Relaxed surfaces of LiAlH4 (Pnc2)

Miller indices refer to the conventional cell with roughly a = 4.7 Å, b = 4.2 Å, c = 5.0 Å. A slab's termination, or an adsorbate's site, needn't be the most stable one. Unless it was free, the lattice is the bulk crystal's, which may come from another functional.

A (110) slab (8 Al, 32 H and 8 Li atoms), relaxed in r2SCAN with the first 21 atoms held:
48
Lattice="5.0692 0 0 0 6.3178 0 0 0 25.7013" pbc="T T F"
Al 4.248 0 10.483
H 1.843 1.9 10.474
Li 3.28 3.159 10.483
H 1.843 4.418 10.491
H 4.377 4.691 10.8
H 0.502 0.178 11.701
H 3.036 0.2 11.726
Al 1.713 1.388 12.051
Li 0.746 4.546 12.051
H 0.502 2.598 12.4
H 3.036 2.575 12.375
H 4.377 4.402 13.301
H 1.843 0.875 13.627
Al 4.248 2.775 13.618
H 1.843 4.675 13.61
Li 3.28 5.934 13.618
H 4.377 1.148 13.936
H 0.502 2.953 14.836
H 3.036 2.975 14.862
Li 0.746 1.004 15.186
Al 1.713 4.163 15.186
H 3.825 3.833 6.16
H 2.187 1.788 7.16
Al 3.492 2.801 7.316
Li 3.242 0.097 7.418
H 1.847 5.315 7.373
H 4.565 1.564 7.494
H 0.442 3.649 8.545
H 3.011 3.574 8.689
Li 0.793 1.833 8.867
Al 1.547 4.835 8.916
H 0.476 6.147 9.238
H 3.052 6.051 9.246
H 4.383 1.626 10.131
H 3.061 5.358 15.489
H 0.518 5.36 15.638
H 4.43 0.885 16.462
H 1.919 1.239 16.508
H 1.941 3.673 16.764
Al 4.088 5.637 16.823
Li 3.548 2.444 17.066
H 4.399 4.095 17.289
H 2.894 5.917 17.971
Al 1.504 0.992 18.053
Li 0.891 3.856 18.177
H 0.525 5.953 18.273
H 0.285 2.11 18.354
H 2.674 1.846 18.823

A (010) slab (6 Al, 24 H and 6 Li atoms), relaxed in r2SCAN:
36
Lattice="4.7309 0 0 0 5.0692 0 0 0 26.6556" pbc="T T F"
H 4.099 2.411 6.885
H 0.901 4.647 6.981
Al 4.614 3.658 7.765
Li 2.198 0.775 8.079
H 3.331 4.389 8.482
H 0.799 3.02 9.021
H 0.769 0.562 9.188
H 3.37 1.915 9.331
Al 0.088 1.689 10.172
Li 2.45 3.364 10.206
H 1.464 1.995 11.067
H 4.126 3.138 11.157
H 4.074 0.579 11.272
H 1.471 4.482 11.44
Li 2.393 0.837 12.302
Al 0.037 4.305 12.274
H 3.341 4.452 13.117
H 0.711 0.557 13.335
H 0.711 3.091 13.321
H 3.341 1.917 13.539
Al 0.037 1.77 14.382
Li 2.393 3.371 14.354
H 1.471 1.947 15.216
H 4.074 3.114 15.383
H 4.126 0.603 15.499
H 1.464 4.529 15.588
Li 2.45 0.829 16.45
Al 0.088 4.224 16.483
H 3.37 4.449 17.324
H 0.769 3.096 17.468
H 0.799 0.486 17.634
H 3.331 1.854 18.174
Li 2.198 3.309 18.577
Al 4.614 1.123 18.891
H 0.901 2.112 19.675
H 4.099 4.945 19.771

A (012) slab (10 Al, 40 H and 10 Li atoms), relaxed in r2SCAN with the first 21 atoms held:
60
Lattice="4.7309 0 0 0 9.7891 0 0 0 24.8838" pbc="T T F"
H 3.302 3.464 10.444
Al 0 2.678 10.768
Li 2.365 0.386 11.024
H 1.429 2.026 11.314
H 0.674 9.168 11.349
H 0.674 4.244 11.367
H 1.429 6.568 11.528
Al 0 5.782 11.852
Li 2.365 3.49 12.109
H 4.057 2.482 12.433
H 3.302 5.13 12.398
H 4.057 7.348 12.451
H 3.302 9.671 12.612
Al 0 8.885 12.936
Li 2.365 6.593 13.193
H 0.674 0.662 13.535
H 0.674 5.586 13.517
H 1.429 8.233 13.482
H 1.429 2.986 13.696
Al 0 2.2 14.02
Li 2.365 9.697 14.277
H 1.021 1.564 7.004
H 1.302 4.08 7.002
H 3.459 2.621 7.573
Al 0.335 2.926 7.59
H 3.911 6.953 7.602
Li 2.476 0.796 7.872
H 4.036 9.685 8.14
H 4.263 4.626 8.405
Li 2.58 4.136 8.606
Al 0.049 6.196 8.7
H 1.632 5.793 8.914
H 0.85 2.895 9.2
H 0.674 7.833 9.288
H 1.452 0.358 9.378
Al 4.703 9.378 9.617
Li 2.264 7.253 10.047
H 4.025 6.135 10.242
H 4.056 1.162 10.278
H 3.316 8.703 10.291
H 4.067 3.747 14.56
H 3.282 6.127 14.634
H 4.054 8.699 14.618
H 3.359 1.545 14.718
Al 4.65 5.301 15.16
Li 2.512 3.207 15.524
H 0.655 6.869 15.602
H 0.808 2.024 15.659
H 1.378 4.663 15.706
H 1.26 9.36 15.864
Al 4.688 8.289 16.245
Li 2.399 6.126 16.273
H 3.851 5.069 16.614
H 3.172 7.743 16.7
H 3.839 0.083 16.808
Al 4.728 1.454 16.984
H 3.597 2.558 17.267
Li 2.123 9.133 17.47
H 0.665 8.092 17.751
H 1.15 1.108 18.056

A (100) slab (6 Al, 24 H and 6 Li atoms), relaxed in r2SCAN:
36
Lattice="4.1872 0 0 0 5.0692 0 0 0 28.2527" pbc="T T F"
H 3.1 4.257 6.104
Al 2.334 3.816 7.41
H 1.282 2.591 7.464
H 1.602 5.066 8.218
H 3.297 3.234 8.621
Li 1.835 1.788 9.185
Li 0.262 4.335 9.417
H 0.658 0.775 10.296
H 1.219 3.189 10.311
H 2.991 1.998 11.091
H 3.075 4.542 11.087
Al 4.055 0.811 11.762
Al 2.022 3.327 11.753
H 0.947 2.03 12.413
H 0.934 4.562 12.397
H 3.238 0.676 13.202
H 2.826 3.214 13.203
Li 1.991 1.775 14.131
Li 4.085 4.309 14.121
H 0.733 0.68 15.05
H 1.145 3.211 15.051
H 3.041 4.565 15.84
H 3.027 2.027 15.856
Al 4.116 0.793 16.5
Al 1.962 3.346 16.491
H 0.981 2.007 17.166
H 0.898 4.533 17.162
H 3.312 0.655 17.942
H 2.752 3.31 17.957
Li 2.356 1.8 18.836
Li 3.928 4.323 19.067
H 1.203 0.7 19.631
H 3.696 2.531 20.035
H 3.375 0.057 20.789
Al 0.241 1.282 20.843
H 1.007 1.723 22.149

A (102) slab (10 Al, 40 H and 10 Li atoms), relaxed in r2SCAN with the first 20 atoms held:
60
Lattice="4.1872 0 0 0 10.7342 0 0 0 24.5939" pbc="T T F"
H 2.934 2.783 10.803
H 3.347 8.15 10.803
H 3.123 0.366 10.861
H 3.157 5.733 10.861
H 1.064 1.554 11.498
H 1.03 6.922 11.498
H 1.253 4.435 11.687
H 0.841 9.802 11.687
Al 0 0.388 12.248
Al 2.094 5.755 12.248
Li 2.094 2.93 12.512
Li 0 8.297 12.512
H 3.347 1.586 13.037
H 2.934 6.953 13.037
H 3.123 4.536 13.096
H 3.157 9.903 13.096
H 1.03 0.357 13.732
H 1.064 5.725 13.732
H 0.841 3.238 13.922
H 1.253 8.605 13.922
H 0.378 1.795 6.866
H 1.716 7.162 6.866
H 1.213 4.238 7.006
H 0.881 9.605 7.006
Al 0.327 3.117 7.78
Al 1.766 8.484 7.78
Li 4.165 0.205 7.951
Li 2.116 5.572 7.951
H 3.295 3.999 8.404
H 2.986 9.367 8.404
H 3.143 1.589 8.673
H 3.138 6.956 8.673
H 1.083 2.829 9.256
H 1.01 8.196 9.256
H 1.212 0.277 9.445
H 0.881 5.645 9.445
Al 2.152 1.553 9.999
Al 4.129 6.92 9.999
Li 4.157 4.145 10.354
Li 2.124 9.513 10.354
Al 0.03 4.566 14.507
Al 2.064 9.934 14.507
Li 0.04 1.714 14.754
Li 2.054 7.081 14.754
H 2.975 0.394 15.241
H 3.306 5.761 15.241
H 3.128 3.289 15.258
H 3.153 8.656 15.258
H 0.959 4.475 15.975
H 1.135 9.843 15.975
H 1.087 2.084 16.271
H 1.006 7.451 16.271
Al 2.239 3.205 16.678
Al 4.041 8.572 16.678
Li 2.316 0.471 16.979
Li 3.964 5.838 16.979
H 3.063 2.045 17.541
H 3.218 7.412 17.541
H 2.653 4.496 17.595
H 3.628 9.863 17.595
